Relaxed structures from a DFT study of interstitial C at the (101)[010] symmetric tilt grain boundary in θ-CuAl2

They can include metastable forms and reference structures, such as a clean host or a free molecule. Learned potentials proposed many of the starting structures, and made any amorphous part.

A bicrystal and its third vector (Al112CCu56), relaxed in r2SCAN:
169
Lattice="9.0021 -3.8423 0 6.0014 7.6847 0 0.0001 0.0001 26.5212" pbc="T T T"
Cu 6.037 -1.51 0.002
Al 4.078 0.08 0.002
Al 10.08 0.08 0.002
Al 1 0.95 0.002
Al 7.001 0.955 0.002
Cu 3.038 2.333 0.002
Cu 9.04 2.333 0.002
Al 7.078 3.92 0.002
Al 13.079 3.92 0.002
Al 4.001 4.796 0.002
Al 10.004 4.791 0.002
Cu 6.039 6.174 0.002
Al 8.06 -1.415 1.56
Al 5.061 2.429 1.562
Al 11.064 2.432 1.562
Al 8.063 6.274 1.563
Cu 8.968 -3.808 1.955
Cu 5.968 0.036 1.954
Cu 11.966 0.038 1.953
Cu 8.967 3.879 1.955
Al 2.096 1.572 2.364
Al 8.094 1.573 2.365
Al 5.092 5.414 2.367
Al 11.098 5.414 2.364
Al 3.97 0.073 3.496
Al 9.966 0.071 3.493
Al 6.967 3.913 3.493
Al 12.969 3.909 3.49
Cu 9 -2.265 3.802
Cu 6.001 1.579 3.806
Cu 11.999 1.576 3.806
Cu 8.999 5.421 3.803
Al 6.961 -0.769 4.168
Al 3.964 3.073 4.162
Al 9.958 3.071 4.166
Al 6.959 6.913 4.169
Al 2.043 1.584 5.354
Al 8.041 1.578 5.361
Al 5.04 5.428 5.356
Al 11.041 5.421 5.351
Cu 3.005 -0.76 5.685
Cu 9.007 -0.765 5.688
Cu 6.005 3.081 5.691
Cu 12 3.075 5.688
Al 8.037 -3.1 6.025
Al 5.054 0.738 6.035
Al 11.045 0.736 6.031
Al 8.045 4.586 6.031
Al 6.972 -0.753 7.222
Al 3.973 3.087 7.222
Al 9.963 3.087 7.225
Al 6.97 6.937 7.211
Cu 9.013 0.748 7.565
Cu 3.018 0.754 7.556
Cu 6 4.598 7.557
Cu 12.008 4.59 7.555
Al 3.979 -1.592 7.879
Al 9.984 -1.596 7.897
Al 12.96 2.247 7.898
Al 6.974 2.253 7.897
Al 8.051 -3.085 9.084
Al 11.049 0.732 9.096
Al 5.057 0.753 9.095
Al 8.05 4.61 9.062
Cu 6.014 -1.591 9.436
Cu 3.036 2.247 9.45
Cu 6.005 6.097 9.425
Cu 8.996 2.243 9.457
Al 2.051 -0.092 9.738
Al 8.067 -0.121 9.764
Al 5.03 3.776 9.765
Al 11.043 3.772 9.757
Al 9.984 -1.652 10.904
Al 3.918 -1.578 10.874
Al 6.886 2.286 10.904
Al 12.927 2.267 10.907
Cu 6.035 -0.052 11.302
Cu 3.032 3.774 11.34
Cu 9.012 3.835 11.272
Cu 6.064 7.606 11.282
Al 10.104 1.583 11.6
Al 6.97 -2.453 11.668
Al 3.901 1.393 11.707
Al 6.951 5.202 11.665
Cu 8.988 -2.421 13.263
Al 4.919 -0.913 13.263
Al 10.559 -0.527 13.263
Al 7.707 -0.266 13.263
Al 1.956 -0.13 13.262
C 9.197 0.971 13.263
Cu 5.919 1.528 13.263
Cu 12.103 1.572 13.263
Al 8.161 2.684 13.263
Al 14.161 2.808 13.263
Al 4.906 3.739 13.263
Al 11.021 3.839 13.261
Cu 8.964 5.276 13.263
Al 3.901 1.393 14.818
Al 6.969 -2.454 14.857
Al 10.104 1.584 14.924
Al 6.951 5.202 14.86
Cu 6.035 -0.052 15.223
Cu 3.032 3.774 15.185
Cu 6.064 7.606 15.244
Cu 9.012 3.835 15.254
Al 9.984 -1.652 15.622
Al 6.886 2.286 15.622
Al 12.927 2.267 15.618
Al 3.918 -1.578 15.651
Al 2.051 -0.092 16.788
Al 8.067 -0.121 16.76
Al 5.029 3.776 16.761
Al 11.043 3.772 16.768
Cu 6.014 -1.591 17.09
Cu 3.036 2.246 17.076
Cu 8.996 2.243 17.069
Cu 6.005 6.097 17.1
Al 8.051 -3.085 17.441
Al 11.048 0.731 17.428
Al 5.057 0.753 17.43
Al 8.05 4.61 17.464
Al 3.979 -1.592 18.646
Al 9.984 -1.597 18.629
Al 12.96 2.247 18.627
Al 6.974 2.253 18.629
Cu 9.013 0.748 18.961
Cu 3.018 0.754 18.969
Cu 6 4.598 18.968
Cu 12.008 4.589 18.97
Al 6.973 -0.753 19.303
Al 3.973 3.087 19.303
Al 9.963 3.086 19.3
Al 6.97 6.936 19.314
Al 8.037 -3.1 20.501
Al 5.054 0.738 20.491
Al 11.045 0.735 20.494
Al 8.045 4.586 20.494
Cu 3.005 -0.76 20.84
Cu 9.007 -0.765 20.837
Cu 6.005 3.081 20.835
Cu 12 3.075 20.838
Al 2.043 1.583 21.172
Al 8.041 1.578 21.164
Al 5.04 5.428 21.169
Al 11.041 5.42 21.174
Al 6.961 -0.769 22.357
Al 3.964 3.073 22.363
Al 9.958 3.07 22.36
Al 6.959 6.913 22.357
Cu 9 -2.265 22.723
Cu 6.001 1.579 22.719
Cu 12 1.576 22.719
Cu 8.999 5.421 22.722
Al 3.97 0.073 23.03
Al 9.966 0.071 23.032
Al 6.967 3.913 23.032
Al 12.969 3.909 23.035
Al 2.096 1.572 24.161
Al 8.094 1.573 24.16
Al 5.092 5.414 24.159
Al 11.098 5.414 24.161
Cu 8.969 -3.808 24.57
Cu 5.968 0.036 24.571
Cu 11.966 0.038 24.572
Cu 8.967 3.878 24.571
Al 8.06 -1.415 24.966
Al 5.061 2.429 24.963
Al 11.064 2.433 24.964
Al 8.063 6.274 24.962

A bicrystal and its third vector (Al28CCu14), relaxed in r2SCAN:
43
Lattice="3.0007 3.8423 -0.0001 -3.0007 3.8423 -0.0001 -0.0001 -0.0005 26.7188" pbc="T T T"
Al 1.093 3.937 0.001
Al -1.964 4.782 0.002
Cu 0.048 6.192 0.002
Al -0.928 2.447 1.562
Cu -0.029 0.058 1.959
Al -0.907 5.438 2.372
Al 0.962 3.939 3.495
Cu 0 1.602 3.817
Al -2.047 3.09 4.173
Al -0.957 5.457 5.367
Cu -0.003 3.106 5.704
Al 2.035 4.611 6.038
Al -2.037 3.108 7.247
Cu -0.006 4.618 7.573
Al 0.967 2.278 7.908
Al 2.044 4.61 9.091
Cu -0.013 6.102 9.465
Al -0.983 3.781 9.789
Al 0.879 2.29 10.938
Cu -2.979 3.819 11.313
Al 0.984 5.252 11.612
Cu -0.014 1.412 13.361
Al 2.028 2.865 13.361
Al -1.123 3.598 13.361
C 0.155 5.044 13.361
Al 0.984 5.252 15.11
Cu -2.979 3.819 15.409
Al 0.879 2.29 15.784
Al -0.983 3.781 16.932
Cu -0.013 6.102 17.257
Al 2.044 4.609 17.631
Al 0.967 2.278 18.814
Cu -0.006 4.618 19.149
Al -2.037 3.107 19.475
Al 2.035 4.61 20.683
Cu -0.003 3.106 21.017
Al -0.957 5.457 21.355
Al -2.047 3.09 22.549
Cu -0.001 1.602 22.905
Al 0.962 3.939 23.227
Al -0.907 5.438 24.35
Cu -0.029 0.057 24.763
Al -0.928 2.446 25.16
